Relaxed surfaces of CuSn2Sb3 (Cc)

Miller indices refer to the conventional cell with roughly a = 7.9 Å, b = 13.6 Å, c = 7.8 Å, beta = 110.0°. A slab's termination, or an adsorbate's site, needn't be the most stable one. Unless it was free, the lattice is the bulk crystal's, which may come from another functional.

A (110) slab (4 Cu, 12 Sb and 8 Sn atoms), relaxed in RPBE with the first 18 atoms held:
24
Lattice="7.9379 0 0 -1.3419 7.8157 0 0 0 27.0807" pbc="T T F"
Sb 0.992 2.61 6.451
Cu 6.794 3.622 7.408
Cu 7.226 0.987 7.473
Sb 6.226 6.225 7.539
Sn 3.328 7.094 7.611
Sb 5.051 2.163 8.673
Sn 2.223 2.99 9.012
Sb 2.392 5.695 10.138
Sn -0.402 6.563 10.091
Sb 1.092 1.448 11.227
Sn 6.22 2.27 11.327
Sb 6.025 5.081 12.121
Cu 3.589 5.94 12.46
Sb 4.676 0.608 13.139
Cu 2.354 1.705 13.513
Sb 2.404 4.241 14.023
Sn -0.294 5.174 14.553
Sb 1.079 0.209 15.223
Sn 6.195 0.888 15.593
Sb 6.548 3.567 16.749
Sn 3.278 4.625 16.788
Sb 3.554 7.364 17.822
Sn 1.951 0.344 17.999
Sb 1.185 3.266 18.35

A (110) slab (4 Cu, 12 Sb and 8 Sn atoms), relaxed in RPBE with the first 17 atoms held:
24
Lattice="7.9379 0 0 -1.3419 7.8157 0 0 0 27.0807" pbc="T T F"
Sb 1.246 3.282 6.243
Sn 2.008 0.39 6.608
Sb 3.591 7.385 6.774
Sb 6.563 3.601 7.809
Sn 3.335 4.638 7.809
Sn 6.202 0.947 8.999
Sb 1.079 0.209 9.358
Sn -0.294 5.174 10.027
Sb 2.404 4.241 10.558
Cu 2.354 1.705 11.068
Sb 4.676 0.608 11.442
Cu 3.589 5.94 12.121
Sb 6.025 5.081 12.46
Sn 6.22 2.27 13.254
Sb 1.092 1.448 13.354
Sb 2.392 5.695 14.442
Sn -0.402 6.563 14.49
Sn 2.075 3.015 15.62
Sb 4.952 2.181 15.879
Sb 6.194 6.239 17.032
Sn 3.287 7.108 16.977
Cu 7.097 0.99 17.097
Cu 6.698 3.625 17.159
Sb 0.864 2.59 18.167

A (110) slab with N added as an adsorbate (4 Cu, 1 N, 12 Sb and 8 Sn atoms), relaxed in RPBE with the first 18 atoms held:
25
Lattice="-1.3419 7.8157 0 -7.9379 0 0 0 0 27.0807" pbc="T T F"
Sb -6.946 2.61 6.451
Cu -1.144 3.622 7.408
Cu -0.712 0.987 7.473
Sb -1.711 6.225 7.539
Sn -4.61 7.094 7.611
Sb -2.886 2.163 8.673
Sn -5.715 2.99 9.012
Sb -5.546 5.695 10.138
Sn -8.339 6.563 10.091
Sb -6.846 1.448 11.227
Sn -1.718 2.27 11.327
Sb -1.913 5.081 12.121
Cu -4.349 5.94 12.46
Sb -3.262 0.608 13.139
Cu -5.584 1.705 13.513
Sb -5.534 4.241 14.023
Sn -8.231 5.174 14.553
Sb -6.859 0.209 15.223
Sn -1.759 0.803 15.623
Sb -1.563 3.561 16.67
Sn -4.495 4.573 16.71
N -5.529 3.063 17.761
Sn -5.733 0.894 17.904
Sb -4.276 7.25 17.944
Sb -7.304 3.304 18.799

A (110) slab with N added as an adsorbate (4 Cu, 1 N, 12 Sb and 8 Sn atoms), relaxed in RPBE with the first 17 atoms held:
25
Lattice="-1.3419 7.8157 0 -7.9379 0 0 0 0 27.0807" pbc="T T F"
Sb -6.692 3.282 6.243
Sn -5.93 0.39 6.608
Sb -4.347 7.385 6.774
Sb -1.375 3.601 7.809
Sn -4.603 4.638 7.809
Sn -1.736 0.947 8.999
Sb -6.859 0.209 9.358
Sn -8.231 5.174 10.027
Sb -5.534 4.241 10.558
Cu -5.584 1.705 11.068
Sb -3.262 0.608 11.442
Cu -4.349 5.94 12.121
Sb -1.913 5.081 12.46
Sn -1.718 2.27 13.254
Sb -6.846 1.448 13.354
Sb -5.546 5.695 14.442
Sn -8.339 6.563 14.49
Sn -5.892 3.073 15.58
Sb -3.053 2.337 15.874
Sn -4.866 7.293 17.042
Cu -1.256 3.683 17.079
Sb -8.964 6.328 17.381
Cu -0.858 1.18 17.509
N -2.845 7.196 17.519
Sb -7.064 2.954 18.186
